Relaxed point defects in Ca6As2Cd2S5 (R-3m)

Each is one defect in a periodic cell, named by the atoms that it adds and removes. Nearby atoms may have rearranged, and its site needn't be the most stable one. Unless it was free, the lattice is the bulk crystal's, which may come from another functional.

One S vacancy (As28Ca84Cd28S69), relaxed in r2SCAN+rVV10:
209
Lattice="10.3901 3.5993 0 2.078 10.7978 0 2.078 1.1998 46.7676" pbc="T T T"
Ca 0 -0.001 0.001
Ca 2.078 3.599 0.001
Ca 6.235 3.599 0.001
Ca 4.155 7.198 0.001
Ca 8.312 7.198 0.001
Ca 6.234 10.798 0.001
Ca 10.39 10.798 0.001
As 4.157 2.401 1.744
As 2.077 5.999 1.744
As 6.233 5.999 1.743
As 10.391 5.998 1.744
As 4.156 9.598 1.743
As 8.312 9.597 1.743
As 10.39 13.197 1.745
Cd 2.079 1.199 2.785
Cd 4.155 4.8 2.785
Cd 8.312 4.801 2.786
Cd 2.08 8.398 2.786
Cd 6.234 8.398 2.785
Cd 10.389 8.397 2.785
Cd 8.311 11.996 2.786
Cd 4.165 2.397 4.643
Cd 2.076 6.007 4.643
Cd 6.243 5.995 4.644
Cd 10.384 5.992 4.643
Cd 4.149 9.592 4.644
Cd 8.31 9.608 4.644
Cd 10.39 13.197 4.637
As 2.081 1.199 5.677
As 4.155 4.802 5.677
As 8.313 4.788 5.698
As 2.068 8.403 5.698
As 6.234 8.398 5.678
As 10.388 8.396 5.677
As 8.321 12.003 5.698
Ca 2.078 3.599 7.429
Ca 6.215 3.61 7.428
Ca 4.153 7.204 7.431
Ca 8.309 7.193 7.431
Ca 6.24 10.798 7.431
Ca 10.39 10.775 7.428
Ca 12.488 14.408 7.428
S 4.149 2.399 9.023
S 2.082 5.993 9.023
S 6.228 6.003 9.025
S 10.393 6.005 9.023
S 4.163 9.601 9.025
S 8.311 9.59 9.025
Ca 2.075 1.201 10.615
Ca 4.156 4.795 10.614
Ca 8.312 4.821 10.617
Ca 2.097 8.387 10.617
Ca 6.234 8.398 10.615
Ca 10.393 8.4 10.614
Ca 8.293 11.986 10.617
S 2.078 3.599 12.215
S 6.24 3.596 12.2
S 4.155 7.198 12.212
S 8.313 7.198 12.212
S 6.234 10.799 12.212
S 10.39 10.805 12.2
S 12.462 14.394 12.2
Ca 4.156 2.401 13.807
Ca 2.077 5.998 13.807
Ca 6.235 5.997 13.807
Ca 10.391 5.998 13.807
Ca 4.155 9.598 13.807
Ca 8.313 9.599 13.807
Ca 10.39 13.197 13.799
S 2.077 1.199 15.401
S 4.157 4.799 15.401
S 8.312 4.798 15.4
S 6.234 8.398 15.401
S 10.39 8.399 15.401
S 8.313 11.998 15.4
S 12.468 11.998 15.4
Ca 2.078 3.599 16.998
Ca 6.235 3.599 16.998
Ca 4.156 7.199 16.998
Ca 8.312 7.199 16.998
Ca 6.234 10.798 16.998
Ca 10.39 10.799 16.998
Ca 12.468 14.397 16.998
S 4.156 2.4 18.593
S 2.078 5.999 18.593
S 6.234 5.999 18.593
S 10.39 5.999 18.593
S 4.156 9.598 18.593
S 8.312 9.598 18.593
S 10.39 13.197 18.594
Ca 2.078 1.2 20.19
Ca 4.156 4.799 20.19
Ca 8.312 4.799 20.191
Ca 6.234 8.398 20.19
Ca 10.39 8.398 20.19
Ca 8.312 11.998 20.191
Ca 12.468 11.998 20.191
S 2.078 3.599 21.786
S 6.234 3.599 21.786
S 4.156 7.199 21.786
S 8.312 7.199 21.786
S 6.234 10.798 21.786
S 10.39 10.798 21.786
S 12.468 14.397 21.786
Ca 4.156 2.4 23.383
Ca 2.078 5.999 23.383
Ca 6.234 5.999 23.383
Ca 10.39 5.999 23.383
Ca 4.156 9.598 23.383
Ca 8.312 9.598 23.383
Ca 10.39 13.197 23.383
S 2.078 1.2 24.978
S 4.156 4.799 24.978
S 8.312 4.799 24.978
S 6.234 8.398 24.978
S 10.39 8.398 24.978
S 8.312 11.998 24.978
S 12.468 11.998 24.978
Ca 2.078 3.599 26.575
Ca 6.234 3.599 26.575
Ca 4.156 7.199 26.575
Ca 8.312 7.199 26.575
Ca 6.234 10.798 26.575
Ca 10.39 10.798 26.575
Ca 12.468 14.397 26.575
S 4.156 2.4 28.17
S 6.234 5.999 28.17
S 10.39 5.999 28.17
S 4.156 9.598 28.17
S 8.312 9.598 28.17
S 12.468 9.598 28.17
S 10.39 13.197 28.17
Ca 2.078 1.2 29.767
Ca 4.156 4.799 29.767
Ca 8.312 4.799 29.767
Ca 6.234 8.398 29.767
Ca 10.39 8.398 29.767
Ca 8.312 11.998 29.767
Ca 12.468 11.998 29.767
S 2.078 3.599 31.362
S 6.234 3.599 31.362
S 4.156 7.199 31.362
S 8.312 7.199 31.362
S 6.234 10.798 31.362
S 10.39 10.798 31.362
S 12.468 14.397 31.362
Ca 4.156 2.399 32.959
Ca 6.234 5.999 32.959
Ca 10.39 5.999 32.959
Ca 4.156 9.598 32.959
Ca 8.312 9.598 32.959
Ca 12.468 9.598 32.959
Ca 10.39 13.197 32.959
S 2.078 1.2 34.554
S 4.156 4.799 34.554
S 8.312 4.799 34.554
S 6.234 8.398 34.554
S 10.39 8.398 34.554
S 8.312 11.997 34.554
S 12.468 11.997 34.554
Ca 6.234 3.599 36.151
Ca 4.156 7.198 36.151
Ca 8.312 7.198 36.151
Ca 12.468 7.198 36.151
Ca 6.234 10.798 36.151
Ca 10.39 10.798 36.151
Ca 12.468 14.397 36.151
S 4.156 2.399 37.745
S 6.234 5.999 37.745
S 10.39 5.999 37.745
S 4.156 9.598 37.745
S 8.312 9.598 37.745
S 12.468 9.598 37.745
S 10.39 13.197 37.745
Ca 2.078 1.2 39.337
Ca 4.156 4.799 39.337
Ca 8.312 4.799 39.337
Ca 6.234 8.398 39.337
Ca 10.39 8.398 39.337
Ca 8.312 11.997 39.337
Ca 12.468 11.997 39.337
As 6.234 3.599 41.088
As 4.156 7.198 41.088
As 8.312 7.199 41.088
As 12.468 7.199 41.088
As 6.234 10.798 41.088
As 10.39 10.798 41.088
As 12.468 14.397 41.088
Cd 4.156 2.399 42.127
Cd 6.234 5.999 42.127
Cd 10.39 5.999 42.127
Cd 4.156 9.598 42.127
Cd 8.312 9.598 42.128
Cd 12.468 9.598 42.127
Cd 10.39 13.197 42.127
Cd 6.233 3.599 43.985
Cd 4.156 7.198 43.985
Cd 8.312 7.199 43.985
Cd 12.468 7.199 43.985
Cd 6.234 10.798 43.985
Cd 10.39 10.798 43.985
Cd 12.468 14.397 43.984
As 4.156 2.399 45.026
As 6.234 5.998 45.026
As 10.39 5.999 45.025
As 4.156 9.598 45.025
As 8.312 9.598 45.027
As 12.468 9.598 45.026
As 10.39 13.197 45.025
